Relaxed structures: amorphous Ta80Ba20 oxide

A learned potential made each cell by melting and quenching, and DFT then relaxed it at 0 K.

A cell of the glass, with its volume free (Ba6O66Ta24), relaxed in r2SCAN+rVV10:
96
Lattice="11.3075 0 0 0 11.3075 0 0 0 11.3075" pbc="T T T"
O 0.704 0.785 0.127
O 7.841 2.45 0.177
O 10.086 7.185 0.419
O 3.841 2.11 0.458
O 11.161 3.406 0.468
O 5.692 4.117 0.621
O 3.244 4.838 0.609
O 8.892 5.032 0.64
O 4.164 9.892 0.554
Ta 10.805 8.798 0.999
O 5.02 6.935 1.073
O 1.216 8.422 1.24
Ta 7.52 4.004 1.348
Ta 0.303 2.065 1.541
Ta 6.808 7.503 1.495
Ba 7.962 0.055 1.613
Ba 0.495 5.496 1.845
O 6.371 9.244 1.92
O 5.37 0.778 1.986
Ta 4.468 5.368 2.124
O 2.004 2.477 2.269
O 6.667 5.552 2.295
Ta 4.546 10.227 2.303
O 10.214 1.037 2.459
Ta 3.844 1.87 2.453
O 3.03 0.071 2.749
O 2.829 6.199 2.719
O 8.314 7.421 2.657
O 10.089 9.36 2.66
O 8.155 3.257 2.902
O 4.658 3.614 2.927
O 3.713 8.761 3.216
O 10.973 3.232 3.252
O 4.904 6.247 3.961
O 10.779 6.987 4.049
O 5.672 10.659 4.031
O 8.155 0.981 4.108
Ta 9.709 2.12 4.132
Ta 9.215 8.263 4.098
Ta 3.356 7.3 4.364
O 3.764 1.792 4.49
O 8.194 9.736 4.608
Ba 6.796 4.695 4.837
O 1.612 8.619 4.933
O 8.059 7.07 5.227
Ba 1.97 11.195 5.187
O 2.003 6.106 5.255
Ta 6.945 11.156 5.266
O 10.697 1.13 5.507
O 9.129 3.443 5.567
Ta 0.576 7.266 5.639
O 6.159 1.582 5.782
O 4.199 8.07 5.901
O 10.09 8.399 6.038
Ta 4.404 2.131 6.22
O 2.403 2.8 6.522
O 6.053 10.109 6.622
O 8.4 0.299 6.778
O 10.364 5.812 6.771
O 5.172 3.801 6.952
Ta 8.763 7.306 7.002
O 3.856 0.688 7.167
Ta 9.383 4.14 7.339
O 7.901 5.522 7.263
Ta 5.462 8.437 7.317
Ta 10.005 0.788 7.428
O 5.579 6.458 7.502
O 10.784 2.826 7.564
O 0.933 7.524 7.559
O 7.415 8.274 7.768
Ta 1.525 2.904 8.101
O 7.809 3.272 8.107
O 10.713 10.526 8.127
O 1.199 4.75 8.24
Ta 6.018 4.854 8.363
O 0.971 1.119 8.617
Ta 0.178 6.257 8.747
O 4.545 8.921 8.777
O 9.667 7.322 8.92
O 9.323 1.351 9.179
O 9.921 4.917 9.248
O 2.917 2.914 9.384
O 4.541 5.212 9.502
O 5.764 2.95 9.558
Ba 4.157 0.108 9.749
Ta 7.531 1.962 9.677
O 7.282 5.412 9.805
O 1.795 9.948 9.829
O 6.777 0.361 9.891
Ta 0.375 11.006 9.866
Ta 8.846 6.242 10.402
O 0.911 6.536 10.351
Ta 4.178 3.662 10.707
Ba 3.174 7.724 10.699
O 10.345 10.05 10.961
O 7.599 7.623 11.134

A cell of the glass, with its volume free (Ba6O66Ta24), relaxed in r2SCAN+rVV10:
96
Lattice="11.3093 0 0 0 11.3093 0 0 0 11.3093" pbc="T T T"
O 5.609 1.704 0.161
Ba 3.886 3.62 0.368
O 10.311 4.847 0.603
Ta 0.788 5.532 0.622
O 8.652 8.774 0.845
O 0.791 1.127 0.935
O 5.842 7.555 0.909
O 11.071 10.191 0.896
O 1.467 3.963 1.14
Ta 5.377 0.251 1.25
O 7.226 10.994 1.318
Ta 4.018 7.982 1.49
O 3.268 0.318 1.597
Ta 7.572 7.435 1.564
O 2.357 8.964 1.559
Ta 9.186 10.614 1.604
O 3.357 6.162 1.696
Ta 1.648 10.752 1.655
O 7.998 3.187 2.106
O 5.655 4.899 2.071
O 4.907 9.673 2.226
Ba 10.598 2.809 2.302
O 0.529 6.395 2.317
O 8.343 6.001 2.616
O 9.379 0.656 2.777
O 5.212 1.329 2.894
Ta 7.284 4.513 3.067
O 7.067 8.296 3.216
O 3.664 3.668 3.335
O 9.779 9.456 3.259
Ta 4.229 5.497 3.391
O 4.489 7.495 3.427
O 1.148 10.675 3.494
Ta 0.753 6.037 4.123
Ta 5.622 9.243 4.052
O 2.209 1.561 4.165
O 0.777 4.012 4.253
Ta 4.298 2.099 4.363
O 6.495 10.749 4.434
O 5.74 5.367 4.524
O 2.621 5.893 4.598
O 0.71 7.877 4.649
O 3.51 9.644 4.635
O 7.917 3.961 4.795
Ta 10.593 9.184 4.895
O 10.434 5.818 5.009
Ta 2.335 11.032 5.045
O 5.728 2.83 5.25
Ba 8.066 1.303 5.312
O 10.975 1.646 5.393
O 4.034 0.59 5.511
Ta 1.231 2.681 5.489
O 9.477 8.053 5.837
O 3.154 3.134 5.937
O 5.639 8.641 5.969
O 0.9 9.993 6.014
O 9.821 10.625 6.049
Ta 6.582 4.439 6.263
Ba 3.074 7.788 6.392
O 7.66 6.009 6.506
O 1.666 0.858 6.692
Ta 9.536 6.234 6.718
Ta 11.136 0.265 7.032
O 9.931 4.383 7.088
O 4.843 4.937 7.087
O 1.105 3.413 7.337
O 7.159 3.247 7.488
Ta 5.952 9.748 7.507
O 6.943 11.291 7.536
Ta 3.21 4.122 7.613
O 11.223 6.983 7.584
O 9.964 1.643 7.735
O 2.334 5.781 7.966
O 4.149 9.884 8.208
Ta 10.697 3.342 8.481
O 9.018 6.441 8.655
O 6.797 8.715 8.686
O 11.129 10.788 8.796
O 1.95 8.433 8.955
O 3.643 3.233 9.095
Ta 1.067 6.78 9.099
Ba 7.364 1.707 9.543
O 0.098 4.852 9.451
Ba 9.155 8.949 9.513
O 9.112 3.732 9.634
O 0.156 2.047 9.822
Ta 3.329 9.667 9.957
Ta 9.425 5.53 10.288
O 10.911 7.005 10.498
Ta 0.03 0.367 10.632
O 2.077 6.056 10.638
O 1.825 10.658 10.66
O 3.789 8.115 10.834
O 4.648 10.617 10.901
O 9.438 0.268 11.044
O 8.038 6.282 11.254

A cell of the glass, with its volume free (Ba6O66Ta24), relaxed in r2SCAN+rVV10:
96
Lattice="11.3841 0 0 0 11.3841 0 0 0 11.3841" pbc="T T T"
O 4.155 6.969 0.124
O 3.285 4.573 0.306
Ta 4.244 8.76 0.631
O 1.71 2.736 0.703
O 6.1 4.965 0.658
O 6.624 8.275 0.706
O 10.574 4.991 0.8
O 2.465 8.941 0.895
Ta 0.743 1.121 1.188
Ta 7.159 3.454 1.156
O 11.03 10.844 1.389
Ba 1.024 6.933 1.521
O 8.821 8.416 1.806
O 8.66 3.728 2.22
O 10.943 2.265 2.253
O 6.068 2.545 2.253
O 4.983 9.106 2.385
O 7.766 10.476 2.444
O 1.952 0.865 2.635
Ba 3.519 3.23 2.61
Ta 6.889 8.82 2.63
Ta 9.827 10.051 2.591
Ta 10.574 4.055 2.765
O 0.988 4.703 2.794
O 9.885 5.948 3.189
O 10.968 8.705 3.333
O 7.45 7.317 3.699
O 2.019 9.833 3.892
O 9.713 11.152 3.995
O 1.607 6.801 4.122
Ba 6.78 0.942 4.176
O 4.148 1.254 4.296
Ta 2.584 0.29 4.43
O 6.486 9.582 4.583
O 10.906 3.982 4.684
Ta 8.977 6.586 4.67
Ta 1.023 8.548 4.756
O 2.571 4.108 4.897
Ta 1.088 5.121 4.944
O 1.471 1.335 5.397
O 8.231 5.119 5.451
O 10.789 6.861 5.592
O 8.446 2.259 5.701
O 5.796 3.321 5.662
O 8.765 8.331 5.836
O 11.323 9.467 5.994
O 2.396 8.324 6.144
O 3.244 10.819 6.098
Ba 10.458 0.673 6.278
Ta 6.884 9.061 6.322
Ta 7.385 3.528 6.486
Ba 3.443 2.625 6.878
O 1.45 5.506 6.87
O 6.827 7.278 7.018
Ta 10.331 8.161 7.193
O 5.194 9.296 7.204
O 7.653 10.484 7.25
Ta 3.337 9.436 7.359
O 6.962 2.345 8.04
O 11.259 2.406 7.978
O 7.485 4.837 7.975
O 0.582 7.881 8.075
O 9.474 6.785 8.27
O 9.94 9.674 8.256
Ta 1.889 6.463 8.466
O 4.662 0.945 8.616
Ta 7.459 6.526 8.646
O 3.197 7.753 8.587
O 2.556 10.49 8.752
O 9.255 0.831 8.95
O 3.035 5.011 9.231
Ta 8.302 10.557 9.169
O 7.654 8.56 9.418
O 2.519 2.097 9.494
Ta 10.283 2.41 9.474
O 5.737 6.42 9.456
Ta 6.075 1.852 9.622
O 9.336 4.074 9.738
O 5.243 3.633 9.794
O 6.841 0.039 9.875
O 0.334 3.999 9.999
Ta 3.512 0.331 10.138
O 0.813 6.36 10.075
Ba 0.442 9.661 10.265
Ta 2.112 3.608 10.45
Ta 10.34 5.586 10.474
O 8.31 6.281 10.559
Ta 4.801 5.292 10.656
O 4.438 10.075 10.692
O 11.047 1.471 10.908
O 9.091 9.971 10.879
O 7.44 2.395 11.042
O 4.702 1.39 11.128
O 10.297 7.539 11.156
Ta 8.432 8.167 11.246
O 1.989 0.181 11.307

A cell of the glass, with its volume free (Ba6O66Ta24), relaxed in r2SCAN+rVV10:
96
Lattice="11.3633 0 0 0 11.3633 0 0 0 11.3633" pbc="T T T"
O 5.425 10.6 0.08
O 10.609 0.734 0.229
O 10.448 5.187 0.244
O 1.052 7.353 0.203
O 5.809 3.918 0.363
O 6.198 8.001 0.421
Ba 2.003 1.017 0.517
O 4.64 1.634 0.492
O 7.609 6.02 0.493
Ta 10.225 9.892 0.522
Ta 7.644 4.122 0.75
O 0.71 9.951 0.694
O 8.888 2.581 0.939
O 9.981 8.059 1.001
Ta 4.838 9.127 1.046
Ta 2.06 8.61 1.333
Ta 11.199 6.419 1.396
O 3.125 10.168 1.67
Ta 4.872 3.032 1.819
O 1.5 5.421 1.762
O 9.364 10.72 1.94
Ta 9.821 1.422 2.043
O 2.896 3.022 2.094
O 3.536 7.622 2.227
O 6.764 2.856 2.379
O 4.563 4.821 2.463
O 8.363 4.819 2.465
Ba 7.814 7.594 2.699
O 0.229 1.074 2.827
O 0.892 7.989 2.836
O 5.479 9.058 2.902
Ta 2.705 4.755 2.999
O 10.36 3.103 3.127
O 10.576 6.096 3.229
O 8.582 1.223 3.447
O 4.927 1.847 3.493
Ta 4.506 7.641 3.981
Ta 9.271 4.607 4.092
O 5.898 6.575 4.123
Ta 6.872 1.954 4.154
O 1.479 4.06 4.242
Ta 0.5 2.361 4.334
O 2.291 1.57 4.425
O 3.128 6.234 4.355
O 9.728 8.42 4.481
O 6.825 0.047 4.655
Ta 0.095 7.732 4.681
O 7.996 3.357 4.831
O 8.467 6.06 5.016
O 3.826 3.893 5.152
Ta 3.934 1.951 5.298
O 7.226 8.823 5.288
Ba 9.604 10.88 5.277
O 10.643 4.104 5.439
O 0.781 9.241 5.398
O 4.472 8.787 5.5
O 4.329 0.028 5.69
O 11.294 1.384 5.742
O 1.041 6.278 5.693
Ta 5.843 10.175 5.705
O 5.878 2.264 5.799
Ta 2.804 5.293 6.21
Ta 8.43 7.637 6.257
O 10.352 7.036 6.525
O 3.022 1.872 7.026
Ta 11.125 5.266 6.979
Ba 2.041 10.817 7.049
O 1.432 4.296 7.115
O 3.274 6.695 7.224
O 8.943 9.255 7.321
O 6.514 10.477 7.413
Ba 6.751 4.326 7.532
O 7.356 6.875 7.46
O 3.986 4.293 7.752
O 9.478 4.535 7.768
O 9.314 0.468 8.148
Ta 3.634 2.693 8.67
Ta 8.056 10.323 8.676
O 0.102 5.624 8.891
O 0.742 0.487 9.17
O 3.825 0.535 9.312
O 5.44 2.538 9.302
Ta 10.445 1.003 9.613
O 5.731 6.122 9.58
O 7.357 8.868 9.618
O 7.137 0.37 9.717
O 10.526 2.859 9.677
Ta 9.862 4.799 9.671
O 8.866 6.442 9.667
Ba 2.998 6.061 9.802
O 2.589 3.22 10.046
O 9.59 10.284 10.131
Ta 5.384 0.808 10.285
O 8.151 3.99 10.261
Ta 7.114 7.038 10.26
O 3.434 8.394 11.24

A cell of the glass, with its volume free (Ba6O66Ta24), relaxed in r2SCAN+rVV10:
96
Lattice="11.2168 0 0 0 11.2168 0 0 0 11.2168" pbc="T T T"
O 2.127 11.167 0.021
O 5.379 4.709 0.106
Ba 10.727 2.185 0.237
O 8.293 5.162 0.235
O 4.722 8.067 0.337
O 9.585 11.058 0.38
O 2.108 7.503 0.791
O 7.76 2.4 0.851
Ta 6.892 4.083 0.983
O 10.311 6.977 0.961
O 7.184 10.652 0.973
Ta 3.792 3.928 1.174
O 2.455 2.408 1.286
Ba 0.047 9.308 1.286
Ta 6.355 1.032 1.352
O 4.577 0.448 1.584
O 5.402 2.876 1.749
Ta 2.675 0.609 1.825
Ta 9.173 5.928 1.846
Ta 3.62 8.11 1.937
O 3.863 5.795 1.96
O 7.74 7.31 2.017
O 10.156 4.19 2.123
O 2.796 9.758 2.101
O 0.695 0.455 2.328
O 7.282 4.778 2.688
O 5.328 8.685 2.852
O 3.333 3.76 3.111
O 7.143 0.941 3.17
O 8.548 9.54 3.275
Ta 7.022 8.297 3.423
O 2.944 7.432 3.594
Ta 2.81 5.508 3.715
O 2.698 0.917 3.75
O 0.932 5.415 3.765
O 9.392 5.945 3.813
Ta 10.624 4.229 4.032
O 0.368 2.611 4.114
Ta 0.778 0.707 4.26
Ta 8.228 11.128 4.273
O 10.021 0.419 4.355
O 6.818 6.869 4.622
Ta 7.53 4.985 4.692
O 1.229 10.011 4.683
O 8.868 3.552 4.76
O 6.91 9.694 5.107
O 5.995 4.201 5.174
O 3.312 5.239 5.443
Ba 4.043 2.494 5.568
Ta 2.637 9.801 5.945
O 4.336 10.685 5.871
O 7.637 0.631 5.973
O 10.821 4.638 5.971
O 1.475 1.023 6.135
O 3.101 8.089 6.122
O 8.087 5.461 6.543
Ta 6.125 10.496 6.776
Ba 1.183 6.348 6.912
Ba 5.169 6.357 6.869
Ta 9.349 4.11 7.128
O 10.05 10.928 7.14
O 10.451 2.299 7.413
O 7.975 2.784 7.446
O 2.163 3.387 7.374
O 10.589 8.088 7.519
O 5.498 0.949 7.562
Ta 8.735 1.045 7.647
O 1.72 9.861 7.598
O 5.56 9.024 7.731
Ta 1.059 1.836 7.873
O 7.517 10.789 8.218
O 4.567 3.154 8.3
Ta 10.875 9.663 8.359
O 2.904 0.948 8.564
O 9.804 4.788 8.708
O 3.151 5.683 8.694
O 0.585 0.345 9.038
Ta 2.976 3.819 9.167
Ta 4.774 1.353 9.276
O 5.911 6.884 9.274
O 3.201 8.385 9.438
O 8.889 1.195 9.529
Ba 8.718 6.97 9.475
Ta 2.368 10.414 9.54
O 1.262 2.923 9.559
O 0.696 6.546 9.597
O 9.427 9.509 9.569
O 4.371 10.589 9.698
Ta 5.311 8.514 9.794
O 0.846 9.231 9.91
O 6.997 9.184 10.221
Ta 2.307 6.769 10.257
Ta 8.176 10.788 10.44
O 6.27 1.062 10.464
O 3.922 2.631 10.555
O 2.655 4.864 10.986

A cell of the glass, with its volume free (Ba6O66Ta24), relaxed in r2SCAN+rVV10:
96
Lattice="11.1586 0 0 0 11.1586 0 0 0 11.1586" pbc="T T T"
O 8.318 1.701 0.419
O 0.93 1.882 0.392
O 3.433 4.625 0.449
Ta 9.787 8.826 0.435
Ta 5.236 4.01 0.493
O 5.779 8.258 0.529
O 2.143 7.552 1.142
O 10.786 10.389 1.127
O 8.243 9.535 1.448
O 5.436 10.738 1.371
O 5.728 5.52 1.495
O 8.939 4.484 1.586
Ba 1.036 4.868 1.605
O 4.203 2.632 1.813
Ta 0.39 0.756 1.891
O 6.557 3.111 1.906
Ta 8.506 2.681 2.048
O 10.324 7.724 2.011
Ta 6.546 9.168 2.057
Ta 5.773 1.265 2.168
O 2.218 0.445 2.32
O 10.335 2.183 2.277
O 7.514 0.885 2.745
O 6.975 7.456 2.747
Ta 2.388 7.9 2.936
O 4.251 7.491 3.129
Ta 5.724 6.121 3.372
O 1.93 3.505 3.525
O 3.291 9.62 3.495
O 0.909 9.02 3.645
Ta 3.671 3.004 3.728
O 4.326 4.77 3.691
O 1.419 6.493 3.667
O 0.229 0.407 3.809
O 4.953 1.318 3.836
Ta 10.578 7.713 3.902
O 6.004 9.628 3.859
O 8.418 2.892 3.999
O 9.986 5.824 4.136
O 7.009 5.089 4.291
Ta 2.08 10.988 4.267
O 9.285 8.778 4.504
Ta 8.782 4.56 4.809
Ba 8.911 0.22 4.929
O 2.64 1.545 4.917
Ta 4.632 8.817 4.98
O 5.469 7.047 5.169
O 3.769 10.626 5.59
O 4.395 3.09 5.656
O 2.822 8.142 5.666
O 10.054 3.504 5.855
Ba 1.302 4.673 5.884
O 1.224 10.445 5.916
O 0.087 7.445 5.982
Ta 4.265 1.23 6.263
O 8.248 4.95 6.601
O 5.553 9.178 6.606
Ta 1.267 8.73 6.668
O 6.034 0.619 6.771
Ba 5.605 4.994 7.036
O 9.406 1.355 7.312
O 8.277 9.982 7.3
Ta 9.221 3.402 7.664
O 3.066 5.108 7.716
O 10.797 9.668 7.707
O 3.504 1.34 7.864
Ta 6.473 10.246 7.873
Ba 9.043 7.532 7.953
O 11.147 3.519 8.13
O 7.311 3.007 8.182
O 1.876 8.283 8.379
Ta 9.712 10.968 8.496
O 9.105 5.066 8.915
O 6.551 8.308 8.85
O 7.568 0.397 9.149
O 0.014 0.787 9.315
O 5.153 10.335 9.299
Ta 3.069 4.847 9.54
O 9.313 2.568 9.558
O 2.064 3.215 9.642
O 4.929 4.302 9.675
O 3.95 6.948 9.724
Ta 7.379 2.119 9.925
Ta 0.2 2.656 9.861
Ta 5.042 8.491 10.019
O 9.238 9.729 9.977
O 1.582 5.979 10.126
Ta 1.991 7.842 10.28
Ba 3.317 0.764 10.452
O 0.243 8.392 10.592
O 3.263 9.266 10.577
O 7.245 4.184 10.707
O 10.667 4.218 10.838
Ta 8.928 5.107 10.816
O 5.691 2.021 10.92
O 8.996 6.996 10.935
